Relaxed crystal structures

Cs2ReO2F4 (C2/m), relaxed in r2SCAN:
{"group": "C2/m", "cell": {"a": 10.842, "b": 6.287, "c": 5.007, "beta": 91.16}, "sites": [["Cs", "4i", 0.3302, 0, 0.6978], ["Re", "2a", 0, 0, 0], ["O", "4i", 0.1358, 0, 0.2022], ["F", "8j", 0.0713, 0.2261, 0.7835]]}

Cs2AgCuF6 (Fm-3m), relaxed in r2SCAN:
{"group": "Fm-3m", "cell": {"a": 8.675}, "sites": [["Cs", "8c", 0.25, 0.25, 0.25], ["Ag", "4b", 0.5, 0.5, 0.5], ["Cu", "4a", 0, 0, 0], ["F", "24e", 0.2237, 0, 0]]}

Cs2HgPdF6 (Fm-3m), relaxed in r2SCAN:
{"group": "Fm-3m", "cell": {"a": 8.962}, "sites": [["Cs", "8c", 0.25, 0.25, 0.25], ["Hg", "4b", 0.5, 0.5, 0.5], ["Pd", "4a", 0, 0, 0], ["F", "24e", 0.2428, 0, 0]]}

Cs2HgPdF6 (Fm-3m), relaxed in HSE06:
{"group": "Fm-3m", "cell": {"a": 9.013}, "sites": [["Cs", "8c", 0.25, 0.25, 0.25], ["Hg", "4b", 0.5, 0.5, 0.5], ["Pd", "4a", 0, 0, 0], ["F", "24e", 0.2432, 0, 0]]}

Cs2HgAuF6 (I4/mmm), relaxed in r2SCAN:
{"group": "I4/mmm", "cell": {"a": 6.433, "c": 9.626}, "sites": [["Cs", "4d", 0, 0.5, 0.25], ["Au", "2a", 0, 0, 0], ["Hg", "2b", 0, 0, 0.5], ["F", "8h", 0.2313, 0.2313, 0], ["F", "4e", 0, 0, 0.2849]]}

CsTlPdF6 (F-43m), relaxed in HSE06:
{"group": "F-43m", "cell": {"a": 8.734}, "sites": [["Cs", "4c", 0.25, 0.25, 0.25], ["Tl", "4b", 0.5, 0.5, 0.5], ["Pd", "4a", 0, 0, 0], ["F", "24f", 0.251, 0, 0]]}
